Relaxed surfaces of YSc3O6 (Ia-3)

Miller indices refer to the conventional cell with roughly a = 10.0 Å. A slab's termination, or an adsorbate's site, needn't be the most stable one. Unless it was free, the lattice is the bulk crystal's, which may come from another functional.

A (111) slab (96 O, 48 Sc and 16 Y atoms), relaxed in PBEsol:
160
Lattice="14.1135 0 0 7.0567 12.2226 0 0 0 25.9901" pbc="T T F"
O 14.206 2.095 7.712
O 8.825 11.095 7.712
O 19.31 11.255 7.712
O 3.635 1.775 8.07
O 10.759 2.261 8.07
O 6.776 8.187 8.07
O 6.903 2.214 8.154
O 8.745 4.871 8.154
O 12.353 4.874 8.152
O 5.522 5.138 8.154
O 17.829 8.261 8.152
O 12.158 11.31 8.152
Y 0 0 8.344
Sc 8.852 2.835 8.554
Sc 5.086 3.139 8.554
Sc 7.232 6.249 8.554
Y 6.943 0.068 8.657
Sc 10.922 0.246 8.66
Sc 1.809 2.64 8.66
Sc 12.647 2.96 8.722
Y 10.583 5.978 8.657
Y 3.644 6.176 8.657
Sc 8.439 9.336 8.66
Sc 19.34 9.473 8.722
Sc 10.354 12.012 8.722
Sc 13.843 5.96 9.045
Sc 16.144 9.009 9.045
Sc 12.353 9.477 9.045
O 15.628 6.931 9.055
O 12.302 7.446 9.055
O 14.41 10.068 9.055
O 8.972 0.749 9.341
O 3.219 4.078 9.341
O 8.979 7.396 9.341
O 14.533 4.047 9.454
O 10.352 9.835 9.454
O 17.455 10.563 9.454
O 12.477 0.921 9.702
O 1.616 0.957 9.702
O 7.077 10.345 9.702
O 5.406 2.99 10.549
O 8.821 3.186 10.549
O 6.943 6.046 10.549
O 6.718 0.049 10.814
O 10.712 5.793 10.814
O 3.741 6.38 10.814
O 3.852 0.04 10.884
O 12.153 3.316 10.884
O 5.165 8.867 10.884
O 13.867 6.255 11.075
O 15.876 8.881 11.075
O 12.597 9.309 11.075
Sc 8.608 1.138 11.337
Sc 3.738 4.199 11.337
Sc 8.824 6.886 11.337
Sc 15.898 6.818 11.409
Sc 12.069 7.268 11.409
Sc 14.373 10.359 11.409
Y 14.098 4.04 11.591
Y 7.057 4.074 11.583
Y 10.563 10.216 11.591
Y 17.679 10.189 11.591
Sc 1.969 0.843 11.702
Sc 5.244 1.259 11.709
Sc 12.399 1.284 11.702
Sc 10.402 3.912 11.709
Sc 5.525 7.052 11.709
Sc 6.802 10.096 11.702
O 14.352 1.917 12.064
O 8.598 11.058 12.064
O 19.391 11.471 12.064
O 10.386 1.773 12.185
O 3.4 2.342 12.185
O 16.093 4.854 12.248
O 7.385 8.108 12.185
O 10.27 8.081 12.248
O 15.977 11.51 12.248
O 7.17 2.08 12.578
O 5.273 4.973 12.578
O 8.727 5.17 12.578
O 12.443 7.053 13.412
O 15.898 7.25 13.412
O 14 10.143 13.412
O 5.193 0.712 13.742
O 10.9 4.142 13.742
O 5.077 7.369 13.742
O 13.785 4.115 13.805
O 17.771 9.881 13.805
O 10.785 10.449 13.805
O 1.779 0.752 13.926
O 12.573 1.165 13.926
O 6.818 10.306 13.926
Sc 14.369 2.127 14.288
Sc 15.645 5.171 14.281
Sc 10.769 8.311 14.281
Sc 8.771 10.938 14.288
Sc 15.927 10.964 14.281
Sc 19.201 11.38 14.288
Y 3.491 2.034 14.4
Y 10.607 2.007 14.4
Y 14.113 8.148 14.407
Y 7.072 8.182 14.4
Sc 6.797 1.864 14.581
Sc 9.101 4.955 14.581
Sc 5.272 5.405 14.581
Sc 12.346 5.336 14.653
Sc 17.432 8.024 14.653
Sc 12.562 11.085 14.653
O 8.573 2.914 14.915
O 5.294 3.341 14.915
O 7.303 5.967 14.915
O 16.005 3.356 15.106
O 9.017 8.907 15.106
O 17.318 12.183 15.106
O 17.43 5.843 15.177
O 10.459 6.429 15.177
O 14.452 12.173 15.177
O 14.227 6.177 15.441
O 12.349 9.036 15.441
O 15.764 9.232 15.441
O 14.093 1.878 16.288
O 8.693 11.302 16.288
O 19.554 11.266 16.288
O 3.715 1.66 16.536
O 10.818 2.387 16.536
O 6.637 8.175 16.536
O 12.191 4.827 16.649
O 17.951 8.144 16.649
O 12.198 11.474 16.649
O 6.76 2.154 16.935
Sc 8.817 2.746 16.945
Sc 5.027 3.214 16.945
O 8.868 4.777 16.935
O 5.543 5.291 16.935
Sc 7.327 6.262 16.945
Sc 10.817 0.21 17.268
Sc 1.831 2.75 17.268
Sc 12.731 2.887 17.33
Y 17.526 6.046 17.334
Y 10.587 6.244 17.334
Sc 8.523 9.262 17.268
Sc 19.361 9.582 17.33
Sc 10.248 11.976 17.33
Y 14.228 12.155 17.334
Sc 13.938 5.974 17.436
Sc 16.084 9.084 17.436
Sc 12.318 9.388 17.436
Y 0 0 17.646
O 9.012 0.913 17.838
O 3.341 3.961 17.838
O 15.648 7.085 17.836
O 8.817 7.348 17.838
O 12.425 7.351 17.836
O 14.267 10.009 17.836
O 14.394 4.036 17.92
O 10.412 9.962 17.92
O 17.535 10.448 17.92
O 1.86 0.968 18.278
O 12.345 1.127 18.278
O 6.965 10.128 18.278
